Relaxed structures: Pnma YScO3(001) on Fm-3m KH(110)

1 cell of YScO3(001) on 2 of KH(110), with [100] along [001]; the film is strained by +0.8% and −1.6% in the plane and +0.4% along its normal. The learned potential PET-MAD placed the film on the substrate, for up to three pairs of terminations. DFT then relaxed up to 6 Å on each side of the interface, with the rest of the substrate held and the rest of the film rigid, and the same atoms of each slab alone.

The interface (20 H, 20 K, 42 O, 14 Sc and 14 Y atoms), relaxed in r2SCAN+rVV10:
110
Lattice="0 5.6235 0 -7.9528 0 0 0 0 50.4" pbc="T T F"
K -5.963 2.812 6.556
K -1.987 2.812 6.556
H -5.96 0.001 6.689
H -1.984 0.001 6.689
H -3.983 2.812 8.429
H -0.006 2.812 8.429
K -7.943 0.006 8.518
K -3.966 0.006 8.518
K -5.979 2.811 10.492
K -2.002 2.811 10.492
H -5.964 0 10.55
H -1.988 0 10.55
K -3.976 0 12.482
K 0 0 12.482
H -3.976 2.812 12.482
H 0 2.812 12.482
H -5.965 0 14.47
H -1.988 0 14.47
K -5.965 2.812 14.47
K -1.988 2.812 14.47
K -3.976 0 16.459
K 0 0 16.459
H -3.976 2.812 16.459
H 0 2.812 16.459
H -5.965 0 18.447
H -1.988 0 18.447
K -5.965 2.812 18.447
K -1.988 2.812 18.447
K -7.951 0.019 20.345
K -3.978 5.602 20.329
H -3.98 2.786 20.501
H -0.001 2.832 20.475
H -5.978 5.601 22.196
H -1.971 5.602 22.184
K -6.013 2.788 22.564
K -1.956 2.792 22.556
K -3.964 0.025 23.883
K -0.006 5.34 24.026
H -3.989 2.789 24.377
H -0.021 2.266 24.477
O -1.729 4.396 25.841
O -6.261 4.383 25.857
O -3.996 0.234 26.41
Y -4 3.57 26.477
Y -0.028 3.218 26.649
Sc -5.965 0.473 26.919
Sc -2.026 0.476 26.915
O -0.018 0.978 27.245
O -5.444 2.369 27.731
O -2.534 2.378 27.718
O -5.664 5.328 28.676
O -2.325 5.33 28.672
O -0.019 3.756 28.773
Y -3.995 1.007 29.386
Sc -5.984 3.442 29.469
Sc -2.008 3.444 29.466
Y -0.019 0.283 29.603
O -3.995 3.151 30.144
O -6.543 1.771 30.544
O -1.45 1.771 30.542
O -6.531 4.545 31.156
O -1.469 4.546 31.156
O -3.995 0.324 31.495
Y -0.023 3.116 32.092
Sc -5.982 0.641 32.197
Sc -2.005 0.641 32.198
Y -3.99 3.791 32.303
O -0.019 0.954 32.899
O -5.435 2.361 33.241
O -2.546 2.358 33.241
O -5.436 5.174 33.875
O -2.545 5.171 33.875
O -0.018 3.765 34.216
Y -3.989 0.98 34.813
Sc -5.983 3.453 34.918
Sc -2.007 3.455 34.917
Y -0.022 0.304 35.022
O -3.996 3.138 35.62
O -6.531 1.733 35.96
O -1.47 1.734 35.96
O -6.531 4.545 36.596
O -1.469 4.546 36.596
O -3.995 0.324 36.935
Y -0.023 3.116 37.532
Sc -5.982 0.641 37.638
Sc -2.005 0.641 37.638
Y -3.99 3.791 37.743
O -0.019 0.954 38.339
O -5.435 2.361 38.681
O -2.546 2.358 38.681
O -5.397 5.174 39.29
O -2.587 5.173 39.292
O -0.017 3.778 39.642
Y -3.991 0.994 40.24
Sc -6.001 3.494 40.342
Sc -1.985 3.493 40.345
Y -0.02 0.307 40.509
O -3.994 3.133 41.022
O -6.45 1.733 41.328
O -1.55 1.724 41.324
O -1.448 4.649 41.968
O -6.538 4.654 41.965
O -3.993 0.286 42.8
Y -0.013 3.207 43.048
Sc -6.033 0.842 43.069
Sc -1.95 0.841 43.073
Y -3.991 3.64 43.109
O -0.016 0.93 43.605
O -5.802 2.709 43.849
O -2.18 2.708 43.852

The strained slab of Pnma YScO3(001) alone (42 O, 14 Sc and 14 Y atoms), relaxed in r2SCAN+rVV10:
70
Lattice="0 5.6235 0 -7.9528 0 0 0 0 32" pbc="T T F"
O -6.169 4.215 7.073
O -1.827 4.214 7.073
O -3.999 0.351 7.327
Y -0.021 3.266 7.802
Sc -5.936 0.451 7.86
Sc -2.062 0.45 7.86
Y -3.997 3.714 7.853
O -0.022 0.997 8.136
O -5.433 2.263 8.941
O -2.564 2.261 8.941
O -5.533 5.194 9.605
O -2.474 5.188 9.6
O -0.023 3.777 9.888
Y -4 0.985 10.416
Sc -5.967 3.419 10.574
Sc -2.03 3.418 10.572
Y -0.019 0.288 10.678
O -3.998 3.134 11.27
O -6.564 1.737 11.619
O -1.43 1.738 11.619
O -6.533 4.549 12.239
O -1.471 4.55 12.238
O -3.997 0.328 12.577
Y -0.025 3.12 13.174
Sc -5.984 0.645 13.28
Sc -2.007 0.645 13.281
Y -3.992 3.795 13.385
O -0.021 0.958 13.982
O -5.438 2.365 14.323
O -2.548 2.362 14.324
O -5.439 5.178 14.957
O -2.547 5.175 14.957
O -0.021 3.769 15.299
Y -3.991 0.984 15.895
Sc -5.985 3.457 16
Sc -2.009 3.459 16
Y -0.025 0.308 16.105
O -3.998 3.142 16.702
O -6.533 1.737 17.043
O -1.473 1.738 17.042
O -6.533 4.549 17.679
O -1.471 4.55 17.678
O -3.997 0.328 18.017
Y -0.025 3.12 18.614
Sc -5.984 0.645 18.72
Sc -2.007 0.645 18.721
Y -3.992 3.795 18.825
O -0.021 0.958 19.422
O -5.438 2.365 19.763
O -2.548 2.362 19.764
O -5.4 5.178 20.373
O -2.589 5.177 20.374
O -0.02 3.782 20.724
Y -3.993 0.998 21.323
Sc -6.003 3.498 21.425
Sc -1.987 3.497 21.427
Y -0.022 0.311 21.591
O -3.996 3.137 22.104
O -6.452 1.737 22.411
O -1.553 1.728 22.407
O -6.54 4.658 23.047
O -1.451 4.652 23.05
O -3.996 0.29 23.882
Y -0.015 3.211 24.131
Sc -6.035 0.846 24.151
Sc -1.953 0.845 24.155
Y -3.994 3.644 24.192
O -0.018 0.934 24.688
O -5.805 2.713 24.932
O -2.182 2.712 24.934
